Relaxed structures from a DFT study of an O vacancy near the interface of nitrided SiO2 on the polar faces of 4H-SiC

They can include metastable forms and reference structures, such as a clean host or a free molecule. Learned potentials proposed many of the starting structures, and made any amorphous part.

A periodic cell (C83H3N13O61Si122, charge -1, net moment 1 μB), relaxed in r2SCAN:
282
Lattice="11.0972 0 0 -0.4268 11.089 0 -0.4669 -0.38 26.8402" pbc="T T T"
C 7.975 0.705 0.523
C 6.253 6.457 0.516
C 2.016 2.055 0.714
C 3.3 7.298 0.712
C 0.238 7.949 0.696
C 10.126 2.955 0.756
C 1.194 5.06 0.848
N 8.378 8.792 0.804
N 5.365 9.585 0.819
N 4.987 1.387 0.91
N 7.085 3.6 0.924
N 2.422 10.249 0.931
N 10.529 10.977 0.872
N 4.152 4.274 0.972
N 9.216 5.83 0.955
Si 10.038 9.284 1.245
Si 7.072 9.951 1.239
Si 9.715 1.139 1.278
Si 6.67 1.899 1.325
Si 5.819 4.784 1.34
Si 7.937 7.089 1.274
Si 5.09 7.847 1.274
Si 1.995 8.549 1.347
Si 4.117 10.759 1.332
Si 1.554 0.32 1.35
Si 3.739 2.588 1.362
Si 0.751 3.334 1.41
Si 8.763 4.142 1.391
Si 2.925 5.522 1.418
Si -0.192 6.252 1.443
C 1.558 0.375 3.241
C 9.669 1.135 3.187
C 6.691 1.858 3.217
C 5.837 4.838 3.237
C 7.942 7.04 3.194
C 4.959 7.77 3.19
C 1.975 8.499 3.232
C 10.101 9.234 3.175
C 7.111 10.031 3.163
C 4.123 10.73 3.231
C 3.693 2.586 3.255
C 0.725 3.333 3.279
C 8.813 4.083 3.265
C 2.857 5.559 3.284
C -0.142 6.284 3.294
Si 6.261 0.138 3.849
Si 9.648 7.526 3.848
Si 6.674 8.288 3.775
Si 3.694 8.998 3.848
Si 8.813 10.486 3.81
Si 3.271 0.862 3.875
Si 0.28 1.602 3.862
Si 8.389 2.35 3.855
Si 5.412 3.097 3.858
Si 2.433 3.827 3.894
Si 10.522 4.561 3.895
Si 7.536 5.331 3.87
Si 4.562 6.066 3.873
Si 1.571 6.786 3.886
Si 0.697 9.732 3.85
C 6.679 8.276 5.731
C 8.819 10.477 5.729
C 6.257 0.134 5.761
C 3.272 0.868 5.776
C 0.282 1.605 5.762
C 8.395 2.348 5.76
C 5.416 3.094 5.761
C 2.428 3.83 5.784
C 10.528 4.565 5.782
C 7.536 5.321 5.768
C 4.563 6.055 5.772
C 1.567 6.787 5.783
C 9.661 7.533 5.755
C 3.695 9.003 5.763
C 0.705 9.732 5.757
Si 1.562 0.366 6.377
Si 9.67 1.106 6.367
Si 6.689 1.857 6.385
Si 3.712 2.598 6.386
Si 0.716 3.333 6.386
Si 8.811 4.083 6.376
Si 5.835 4.822 6.393
Si 2.859 5.56 6.392
Si -0.152 6.303 6.38
Si 7.954 7.048 6.38
Si 4.984 7.78 6.384
Si 1.99 8.511 6.398
Si 10.095 9.252 6.379
Si 7.11 9.988 6.369
Si 4.125 10.726 6.392
C 1.567 0.363 8.267
C 9.672 1.103 8.257
C 6.689 1.861 8.288
C 3.718 2.602 8.276
C 0.719 3.336 8.277
C 8.809 4.088 8.26
C 5.832 4.82 8.295
C 2.861 5.561 8.281
C -0.152 6.308 8.269
C 7.964 7.042 8.29
C 4.977 7.775 8.293
C 1.989 8.51 8.308
C 10.101 9.256 8.287
C 7.11 9.991 8.281
C 4.124 10.726 8.3
Si 10.076 2.837 8.847
Si -0.134 -0.109 8.913
Si 7.968 0.626 8.911
Si 4.981 1.365 8.922
Si 2.018 2.078 8.871
Si 7.114 3.591 8.916
Si 4.129 4.326 8.931
Si 1.146 5.096 8.873
Si 9.249 5.804 8.91
Si 6.256 6.545 8.924
Si 3.273 7.278 8.938
Si 0.275 8.02 8.931
Si 8.394 8.769 8.918
Si 5.404 9.492 8.927
Si 2.414 10.233 8.938
C 2.03 2.068 10.741
C 10.071 2.836 10.704
C 1.151 5.107 10.744
C -0.124 -0.098 10.829
C 7.971 0.633 10.819
C 4.977 1.365 10.827
C 7.122 3.596 10.821
C 9.256 5.801 10.824
C 6.261 6.544 10.831
C 8.399 8.779 10.823
C 5.398 9.484 10.838
C 4.132 4.328 10.852
C 3.265 7.27 10.857
C 0.265 8.017 10.851
C 2.409 10.227 10.861
Si 0.718 3.335 11.143
Si 9.693 1.143 11.421
Si 6.685 1.872 11.433
Si 8.85 4.064 11.425
Si 7.976 7.048 11.428
Si 7.104 9.999 11.443
Si 1.576 0.394 11.492
Si 3.69 2.599 11.456
Si 5.851 4.822 11.471
Si 2.831 5.541 11.486
Si -0.136 6.277 11.479
Si 4.972 7.751 11.485
Si 1.969 8.493 11.483
Si 10.103 9.279 11.464
Si 4.125 10.726 11.457
C 0.722 3.329 12.871
C 9.712 1.171 13.326
C 6.67 1.885 13.31
C 7.986 7.06 13.301
C 7.096 10.011 13.338
C 3.677 2.611 13.376
C 8.888 4.051 13.353
C 5.893 4.833 13.396
C 2.815 5.503 13.441
C -0.142 6.253 13.447
C 4.955 7.723 13.417
C 1.953 8.483 13.378
C 10.1 9.312 13.383
C 4.123 10.712 13.358
C 1.581 0.417 13.497
Si 6.241 0.162 13.95
Si 0.344 1.838 13.894
Si 8.394 2.359 13.919
Si 2.199 3.735 13.891
Si -0.388 4.382 13.897
Si 7.653 5.333 13.926
Si 3.67 8.982 13.934
Si 8.793 10.554 13.935
Si 3.324 0.889 14.018
Si 5.411 3.13 13.995
Si 9.663 7.586 13.962
Si 6.686 8.266 13.968
Si 4.546 5.964 14.067
Si 1.551 6.729 14.097
Si 0.704 9.744 14.072
C 0.717 3.298 15.194
H 6.701 8.261 15.45
O 7.95 5.459 15.545
O 3.636 0.976 15.649
O 8.383 2.19 15.562
O 3.474 8.939 15.562
O 8.549 10.734 15.576
N 6.292 0.415 15.701
O 4.573 5.691 15.719
N 9.495 7.783 15.682
N 5.37 3.112 15.764
N 0.724 9.431 15.827
N 1.614 6.794 15.888
Si 7.921 0.752 16.188
Si 5.053 1.476 16.316
H 0.698 3.273 16.283
Si 2.118 8.438 16.301
Si 8.988 6.321 16.441
O 10.357 5.446 16.72
Si -0.635 8.789 16.715
Si 5.031 4.503 16.756
Si 0.594 6.268 17.221
O 6.161 5.146 17.749
O 7.94 0.853 17.768
O 8.251 6.754 17.786
O 0.002 7.697 17.75
O 2.565 8.419 17.834
O 9.773 9.723 17.85
O 4.92 1.548 17.942
O 3.933 3.953 17.867
Si 6.915 6.32 18.57
O 1.107 5.668 18.668
O 5.975 7.638 18.703
Si 4.017 2.619 18.805
O 0.292 0.675 18.874
O 2.54 1.998 19.008
Si 7.625 0.373 19.267
O 6.043 10.317 19.301
Si 10.021 10.489 19.252
Si 2.462 8.854 19.371
O 2.08 10.425 19.381
Si 1.741 0.748 19.605
Si 5.543 8.817 19.73
O 9.005 -0.231 19.818
O 7.493 5.806 19.987
O 3.952 8.767 19.975
O 7.39 1.728 20.111
Si 0.71 6.368 20.124
O 1.424 7.851 20.124
O 4.607 2.871 20.288
O 10.175 6.201 20.36
O -0.366 9.823 20.59
O 8.979 3.828 20.874
Si 8.803 5.459 20.887
O 6.22 8.426 21.127
O 1.456 0.853 21.209
Si 7.947 2.654 21.334
O 1.372 5.662 21.433
Si 5.177 2.671 21.796
O 6.62 3.404 21.902
Si 0.248 10.66 21.868
O 5.471 1.106 22.131
O 7.737 10.203 22.225
O 8.405 5.891 22.393
O 8.625 1.703 22.453
Si 6.595 9.11 22.524
O 10.577 0.035 22.825
O 1.306 9.877 22.817
O 4.18 3.218 22.925
Si 9.002 0.231 23.027
Si 1.518 5.831 23.04
O 5.336 9.837 23.218
O 2.594 6.971 23.449
Si 5.311 0.266 23.511
O 7.083 7.945 23.472
O 2.057 4.459 23.666
O 0.103 6.17 23.733
Si 7.744 6.517 23.725
O 3.745 0.263 23.812
Si 3.371 3.722 24.233
Si 2.103 10.361 24.163
O 6.681 5.568 24.489
O 8.627 -0.027 24.59
O 6.17 0.896 24.744
O 8.904 6.842 24.77
Si 3.164 7.547 24.853
O 2.733 9.094 24.921
O 4.759 7.283 24.959
O 1.558 0.149 25.107
O 2.733 2.533 25.128
O 4.354 4.666 25.108
Si 10.286 6.113 25.072
O 0.012 2.228 25.184
O 8.325 2.364 25.282
O 9.963 4.527 25.363
Si 7.622 0.878 25.511
Si 5.42 5.865 25.474
Si 1.467 1.669 25.685
Si 9.767 2.955 25.778
O 2.553 6.73 26.119
O -0.122 7.141 26.137
H 0.786 4.677 26.599

A periodic cell (C83H3N13O61Si122, charge -1, net moment 1 μB), relaxed in r2SCAN:
282
Lattice="11.0972 0 0 -0.4268 11.089 0 -0.4669 -0.38 26.8402" pbc="T T T"
C 7.991 0.711 0.55
C 2.033 2.053 0.723
C 3.32 7.29 0.724
C 0.239 7.948 0.707
C 10.138 2.939 0.801
C 6.327 6.563 0.782
N 5.017 1.384 0.928
C 1.22 5.059 0.874
N 8.383 8.803 0.883
N 5.418 9.564 0.879
N 10.555 10.971 0.904
N 7.111 3.623 0.958
N 4.196 4.294 0.959
N 9.259 5.824 0.999
N 2.464 10.249 0.951
Si 9.738 1.136 1.31
Si 6.689 1.929 1.35
Si 5.872 4.879 1.336
Si 7.975 7.059 1.331
Si 5.094 7.8 1.287
Si 2.022 8.546 1.346
Si 10.046 9.282 1.293
Si 7.109 10.005 1.251
Si 1.588 0.319 1.373
Si 3.776 2.607 1.359
Si 0.771 3.333 1.429
Si 8.779 4.147 1.423
Si 2.96 5.517 1.423
Si 4.162 10.751 1.369
Si -0.162 6.251 1.475
C 9.691 1.137 3.217
C 6.718 1.866 3.244
C 4.987 7.8 3.232
C 2.004 8.503 3.244
C 10.136 9.242 3.214
C 7.137 10.035 3.19
C 1.587 0.381 3.261
C 3.72 2.599 3.26
C 0.753 3.337 3.298
C 8.839 4.094 3.297
C 5.86 4.833 3.271
C 2.891 5.569 3.298
C -0.111 6.292 3.326
C 8 7.067 3.265
C 4.149 10.742 3.26
Si 6.707 8.293 3.85
Si 8.844 10.487 3.841
Si 6.286 0.147 3.874
Si 3.299 0.879 3.89
Si 0.307 1.608 3.884
Si 8.413 2.362 3.883
Si 5.437 3.114 3.88
Si 2.464 3.837 3.909
Si 10.551 4.567 3.919
Si 7.553 5.345 3.895
Si 4.602 6.074 3.891
Si 1.602 6.79 3.907
Si 9.688 7.54 3.897
Si 3.722 9.012 3.876
Si 0.729 9.739 3.875
C 6.283 0.143 5.785
C 3.296 0.88 5.792
C 0.306 1.612 5.782
C 8.419 2.356 5.784
C 5.438 3.099 5.785
C 2.454 3.839 5.8
C 10.555 4.573 5.805
C 7.563 5.33 5.796
C 4.587 6.067 5.795
C 1.596 6.796 5.804
C 9.697 7.542 5.796
C 6.705 8.287 5.774
C 3.714 9.015 5.79
C 0.733 9.741 5.779
C 8.844 10.484 5.757
Si 1.588 0.375 6.395
Si 9.695 1.114 6.389
Si 6.711 1.866 6.407
Si 3.736 2.607 6.405
Si 0.742 3.341 6.404
Si 8.836 4.091 6.397
Si 5.859 4.829 6.41
Si 2.886 5.569 6.41
Si -0.121 6.31 6.406
Si 7.986 7.054 6.408
Si 5.002 7.789 6.409
Si 2.014 8.519 6.422
Si 10.123 9.261 6.407
Si 7.135 10.001 6.399
Si 4.147 10.736 6.411
C 1.589 0.37 8.283
C 9.695 1.109 8.276
C 6.712 1.867 8.308
C 3.739 2.608 8.293
C 0.741 3.341 8.293
C 8.832 4.093 8.28
C 5.854 4.826 8.311
C 2.883 5.567 8.298
C -0.127 6.312 8.292
C 7.987 7.048 8.313
C 4.998 7.782 8.313
C 2.01 8.515 8.328
C 10.124 9.265 8.31
C 7.132 9.999 8.304
C 4.145 10.733 8.316
Si -0.112 -0.101 8.932
Si 7.991 0.633 8.93
Si 5.003 1.372 8.937
Si 2.04 2.084 8.886
Si 10.098 2.843 8.865
Si 7.136 3.598 8.932
Si 4.151 4.332 8.944
Si 1.169 5.1 8.89
Si 9.272 5.809 8.929
Si 6.278 6.551 8.94
Si 8.417 8.775 8.937
Si 5.426 9.499 8.943
Si 3.294 7.284 8.955
Si 0.296 8.026 8.951
Si 2.435 10.24 8.953
C 10.09 2.84 10.721
C -0.106 -0.093 10.845
C 7.992 0.637 10.835
C 4.997 1.37 10.839
C 2.048 2.073 10.754
C 7.142 3.601 10.834
C 1.169 5.11 10.759
C 9.275 5.804 10.84
C 6.279 6.549 10.845
C 8.418 8.782 10.838
C 4.151 4.333 10.861
C 3.283 7.275 10.87
C 0.283 8.021 10.867
C 5.418 9.488 10.851
C 2.427 10.233 10.872
Si 0.736 3.338 11.157
Si 9.712 1.148 11.439
Si 6.704 1.877 11.443
Si 8.868 4.068 11.441
Si 7.993 7.051 11.441
Si 1.593 0.398 11.503
Si 3.709 2.604 11.464
Si 5.869 4.826 11.48
Si 2.849 5.545 11.493
Si -0.118 6.28 11.492
Si 4.99 7.755 11.496
Si 1.988 8.499 11.493
Si 10.121 9.284 11.48
Si 7.124 10.003 11.456
Si 4.144 10.729 11.464
C 0.737 3.332 12.884
C 9.728 1.174 13.344
C 6.688 1.886 13.317
C 8 7.061 13.311
C 7.114 10.012 13.348
C 3.692 2.614 13.378
C 8.903 4.053 13.369
C 5.906 4.834 13.4
C 2.829 5.506 13.44
C 4.971 7.726 13.426
C 1.969 8.488 13.384
C 10.114 9.314 13.397
C 4.139 10.714 13.359
C 1.593 0.419 13.502
C -0.127 6.256 13.454
Si 6.259 0.161 13.948
Si 0.361 1.841 13.907
Si 8.409 2.361 13.936
Si 2.216 3.738 13.898
Si -0.372 4.386 13.911
Si 7.662 5.334 13.934
Si 3.685 8.986 13.94
Si 3.336 0.89 14.009
Si 5.426 3.13 13.995
Si 9.676 7.586 13.97
Si 6.701 8.267 13.979
Si 8.807 10.556 13.953
Si 4.556 5.966 14.065
Si 1.567 6.734 14.092
Si 0.719 9.747 14.081
C 0.738 3.303 15.206
H 6.714 8.263 15.461
O 3.639 0.97 15.635
O 8.39 2.19 15.579
O 7.94 5.46 15.554
O 3.485 8.944 15.567
O 8.559 10.738 15.593
N 6.304 0.406 15.695
O 4.564 5.682 15.711
N 9.497 7.782 15.686
N 5.384 3.103 15.76
N 0.734 9.431 15.836
N 1.627 6.796 15.876
Si 7.924 0.751 16.204
Si 5.061 1.461 16.292
H 0.723 3.277 16.296
Si 2.131 8.437 16.306
Si 8.977 6.325 16.448
Si 5.018 4.493 16.744
O 10.349 5.448 16.71
Si -0.628 8.782 16.716
Si 0.602 6.259 17.191
O 6.12 5.162 17.747
O 0.022 7.687 17.739
O 7.91 0.858 17.785
O 3.91 3.919 17.828
O 8.22 6.761 17.78
O 2.591 8.407 17.834
O 4.9 1.5 17.906
O 9.755 9.693 17.851
O 1.138 5.652 18.62
Si 6.872 6.343 18.558
Si 3.984 2.571 18.74
O 5.948 7.669 18.707
O 0.26 0.657 18.854
O 2.499 1.976 18.955
Si 9.995 10.47 19.245
Si 7.606 0.382 19.291
O 6.015 10.334 19.338
Si 2.454 8.844 19.369
O 2.053 10.411 19.363
Si 1.71 0.732 19.578
O 8.985 -0.246 19.812
Si 5.524 8.83 19.761
O 7.428 5.824 19.979
Si 0.666 6.366 20.045
O 3.932 8.775 20.008
O 7.39 1.736 20.142
O 1.413 7.831 20.101
O 4.628 2.766 20.195
O 10.125 6.2 20.155
O -0.388 9.809 20.581
Si 8.786 5.521 20.816
O 8.879 3.888 20.924
O 1.429 0.85 21.182
O 6.212 8.43 21.157
Si 7.872 2.691 21.375
O 1.194 5.639 21.393
Si 5.083 2.544 21.725
O 6.484 3.349 21.929
Si 0.211 10.668 21.852
O 5.443 1.012 22.132
O 7.636 10.333 22.195
O 8.573 6.136 22.284
O 8.597 1.785 22.505
Si 6.594 9.155 22.536
O 3.867 2.968 22.68
O 10.528 0.06 22.786
O 1.261 9.887 22.81
Si 8.963 0.291 23.026
Si 1.28 5.74 23.004
O 5.309 9.788 23.269
Si 5.281 0.216 23.54
O 1.776 4.299 23.513
O 2.319 6.873 23.478
O 7.241 8.074 23.493
Si 7.774 6.573 23.612
O -0.108 6.099 23.73
Si 5 5.758 23.846
O 3.717 0.213 23.864
O 6.592 5.527 23.933
Si 3.123 3.561 23.986
Si 2.052 10.325 24.171
O 4.626 7.212 24.508
O 8.615 -0.016 24.589
O 4.195 4.577 24.654
O 6.146 0.864 24.764
Si 3.052 7.484 24.788
O 8.722 6.636 24.889
O 2.643 9.029 24.906
O 1.506 0.077 25.143
O 2.619 2.469 25.052
Si 10.179 6.045 25.133
O -0.064 2.118 25.21
O 8.281 2.352 25.336
O 9.984 4.454 25.442
Si 7.6 0.86 25.528
Si 1.405 1.603 25.699
Si 9.738 2.897 25.827
O 2.63 6.697 26.133
O -0.186 7.118 26.137
H 0.802 4.679 26.624

A periodic cell (C83H3N13O61Si122), relaxed in r2SCAN:
282
Lattice="11.0972 0 0 -0.4268 11.089 0 -0.4669 -0.38 26.8402" pbc="T T T"
C 7.975 0.71 0.517
C 6.254 6.49 0.541
C 2.013 2.05 0.71
C 3.265 7.283 0.69
C 0.221 7.948 0.689
C 10.125 2.948 0.75
C 1.192 5.052 0.843
N 8.345 8.779 0.828
N 5.39 9.551 0.847
N 4.987 1.367 0.906
N 7.077 3.603 0.92
N 9.224 5.814 0.946
N 2.432 10.24 0.929
N 10.526 10.966 0.868
N 4.156 4.268 0.972
Si 5.011 7.827 1.248
Si 7.085 10.006 1.219
Si 1.559 0.316 1.343
Si 9.719 1.137 1.275
Si 6.663 1.898 1.322
Si 7.979 7.049 1.26
Si 1.982 8.547 1.343
Si 10.025 9.279 1.257
Si 4.123 10.746 1.345
Si 3.737 2.576 1.358
Si 0.75 3.326 1.408
Si 8.763 4.127 1.39
Si 5.816 4.783 1.352
Si 2.917 5.506 1.414
Si -0.184 6.245 1.44
C 1.558 0.37 3.233
C 9.669 1.134 3.183
C 6.693 1.856 3.214
C 3.693 2.582 3.248
C 5.836 4.834 3.238
C 7.935 7.045 3.18
C 4.971 7.77 3.168
C 1.977 8.493 3.228
C 10.102 9.232 3.174
C 7.112 10.027 3.152
C 4.124 10.728 3.232
C 0.727 3.329 3.274
C 8.812 4.083 3.26
C 2.857 5.559 3.279
C -0.147 6.279 3.289
Si 9.649 7.529 3.849
Si 6.678 8.29 3.816
Si 3.695 9.001 3.848
Si 8.819 10.484 3.814
Si 6.26 0.138 3.852
Si 3.268 0.861 3.877
Si 0.282 1.6 3.865
Si 8.39 2.351 3.86
Si 5.409 3.093 3.863
Si 2.434 3.823 3.897
Si 10.525 4.555 3.897
Si 7.532 5.328 3.87
Si 4.565 6.06 3.873
Si 1.566 6.781 3.891
Si 0.698 9.731 3.855
C 9.659 7.531 5.75
C 6.678 8.278 5.735
C 8.818 10.478 5.726
C 6.259 0.135 5.757
C 3.272 0.867 5.771
C 0.282 1.603 5.759
C 8.395 2.348 5.757
C 5.416 3.095 5.759
C 2.428 3.83 5.78
C 10.528 4.564 5.778
C 7.537 5.322 5.762
C 4.562 6.059 5.766
C 1.565 6.785 5.78
C 3.695 8.999 5.757
C 0.705 9.731 5.754
Si 1.562 0.365 6.381
Si 9.671 1.107 6.371
Si 6.689 1.858 6.39
Si 3.711 2.597 6.39
Si 0.717 3.331 6.389
Si 8.812 4.082 6.38
Si 5.835 4.822 6.395
Si 2.857 5.559 6.395
Si -0.153 6.301 6.384
Si 7.957 7.045 6.387
Si 4.979 7.779 6.393
Si 1.989 8.509 6.402
Si 10.094 9.251 6.382
Si 7.111 9.994 6.378
Si 4.125 10.725 6.394
C 1.568 0.362 8.264
C 9.672 1.102 8.254
C 6.688 1.861 8.285
C 3.718 2.601 8.273
C 0.719 3.335 8.273
C 8.809 4.087 8.258
C 5.832 4.82 8.289
C 2.862 5.561 8.278
C -0.152 6.307 8.266
C 7.963 7.042 8.287
C 4.977 7.775 8.291
C 1.989 8.509 8.305
C 10.1 9.255 8.283
C 7.11 9.991 8.279
C 4.124 10.725 8.295
Si 10.076 2.837 8.85
Si -0.134 -0.109 8.916
Si 7.968 0.627 8.915
Si 4.981 1.364 8.925
Si 2.018 2.077 8.874
Si 7.114 3.591 8.918
Si 4.128 4.325 8.933
Si 1.147 5.095 8.875
Si 9.25 5.803 8.914
Si 6.256 6.544 8.928
Si 3.272 7.277 8.942
Si 0.275 8.02 8.934
Si 8.394 8.769 8.921
Si 5.404 9.492 8.93
Si 2.414 10.233 8.941
C 2.03 2.068 10.739
C 10.071 2.836 10.703
C 1.151 5.107 10.742
C -0.124 -0.099 10.827
C 7.972 0.633 10.817
C 4.977 1.365 10.825
C 7.122 3.596 10.818
C 4.132 4.327 10.849
C 9.256 5.801 10.822
C 6.261 6.544 10.829
C 0.265 8.017 10.848
C 8.399 8.778 10.82
C 5.398 9.483 10.836
C 3.265 7.269 10.854
C 2.409 10.227 10.858
Si 0.718 3.334 11.145
Si 9.694 1.143 11.424
Si 6.684 1.872 11.435
Si 8.85 4.064 11.428
Si 7.976 7.048 11.43
Si 7.104 9.999 11.446
Si 1.576 0.394 11.495
Si 3.69 2.599 11.459
Si 5.851 4.822 11.474
Si 2.831 5.541 11.488
Si -0.136 6.277 11.482
Si 4.972 7.751 11.487
Si 1.97 8.493 11.485
Si 10.104 9.279 11.467
Si 4.125 10.725 11.46
C 0.723 3.329 12.871
C 9.712 1.171 13.324
C 6.67 1.885 13.309
C 7.986 7.06 13.299
C 7.096 10.012 13.337
C 3.677 2.61 13.374
C 8.888 4.051 13.351
C 5.893 4.833 13.394
C 2.815 5.503 13.439
C -0.142 6.253 13.445
C 4.955 7.723 13.415
C 1.953 8.483 13.376
C 10.1 9.312 13.382
C 4.123 10.713 13.357
C 1.581 0.417 13.495
Si 0.344 1.838 13.895
Si 8.394 2.359 13.92
Si 2.199 3.735 13.892
Si -0.388 4.382 13.898
Si 7.653 5.333 13.927
Si 3.67 8.982 13.934
Si 8.793 10.554 13.937
Si 6.241 0.163 13.952
Si 3.324 0.89 14.02
Si 5.411 3.13 13.997
Si 9.663 7.586 13.963
Si 6.686 8.266 13.969
Si 4.546 5.965 14.068
Si 1.552 6.729 14.098
Si 0.704 9.744 14.073
C 0.717 3.297 15.193
O 7.95 5.459 15.543
H 6.7 8.261 15.45
O 3.637 0.977 15.649
O 8.384 2.191 15.561
O 3.473 8.94 15.56
O 8.549 10.735 15.575
N 6.293 0.417 15.702
O 4.574 5.692 15.717
N 9.493 7.783 15.681
N 5.369 3.113 15.764
N 0.723 9.431 15.825
N 1.616 6.795 15.886
Si 7.922 0.753 16.19
Si 5.053 1.478 16.319
H 0.699 3.271 16.282
Si 2.119 8.439 16.302
Si 8.989 6.319 16.441
O 10.36 5.444 16.713
Si -0.636 8.789 16.715
Si 5.032 4.506 16.757
Si 0.596 6.267 17.218
O 6.163 5.146 17.748
O 0.003 7.696 17.748
O 7.941 0.855 17.77
O 8.258 6.748 17.788
O 2.566 8.419 17.834
O 9.77 9.722 17.849
O 4.922 1.553 17.945
O 3.934 3.957 17.868
Si 6.918 6.32 18.57
O 1.107 5.666 18.666
O 5.981 7.64 18.7
Si 4.018 2.625 18.807
O 0.296 0.673 18.874
O 2.543 2 19.013
Si 10.022 10.489 19.25
Si 7.628 0.375 19.269
O 6.046 10.318 19.307
Si 2.465 8.853 19.371
O 2.084 10.424 19.386
Si 1.745 0.747 19.605
Si 5.545 8.817 19.727
O 9.009 -0.225 19.822
O 7.494 5.807 19.99
O 3.955 8.764 19.975
O 7.391 1.73 20.116
Si 0.713 6.367 20.119
O 1.429 7.848 20.127
O 4.605 2.883 20.293
O 10.18 6.204 20.366
O -0.367 9.819 20.588
O 8.985 3.832 20.88
Si 8.805 5.462 20.884
O 6.22 8.422 21.128
O 1.458 0.851 21.211
Si 7.952 2.658 21.333
O 1.376 5.655 21.43
Si 5.181 2.682 21.795
O 6.626 3.408 21.908
Si 0.249 10.657 21.861
O 5.464 1.115 22.133
O 7.733 10.206 22.227
O 8.407 5.897 22.395
O 8.628 1.707 22.459
Si 6.59 9.114 22.519
O 10.581 0.031 22.826
O 1.305 9.875 22.819
O 4.2 3.233 22.942
Si 9.008 0.232 23.017
Si 1.524 5.832 23.03
O 5.331 9.84 23.218
O 2.595 6.981 23.439
Si 5.306 0.269 23.504
O 7.075 7.954 23.48
O 2.073 4.475 23.682
O 0.111 6.171 23.732
Si 7.746 6.53 23.718
O 3.742 0.266 23.823
Si 3.385 3.733 24.242
Si 2.097 10.365 24.158
O 6.684 5.586 24.502
O 8.635 -0.02 24.589
O 6.165 0.895 24.747
O 8.903 6.849 24.771
Si 3.149 7.556 24.844
O 2.719 9.099 24.934
O 4.745 7.303 24.983
O 1.557 0.153 25.11
O 2.741 2.545 25.142
O 4.365 4.676 25.137
Si 10.286 6.117 25.058
O 0.015 2.237 25.181
O 8.317 2.372 25.287
O 9.96 4.533 25.368
Si 7.622 0.883 25.49
Si 5.419 5.888 25.47
Si 1.471 1.675 25.675
Si 9.766 2.958 25.767
O 2.531 6.722 26.106
O -0.128 7.142 26.138
H 0.784 4.67 26.593
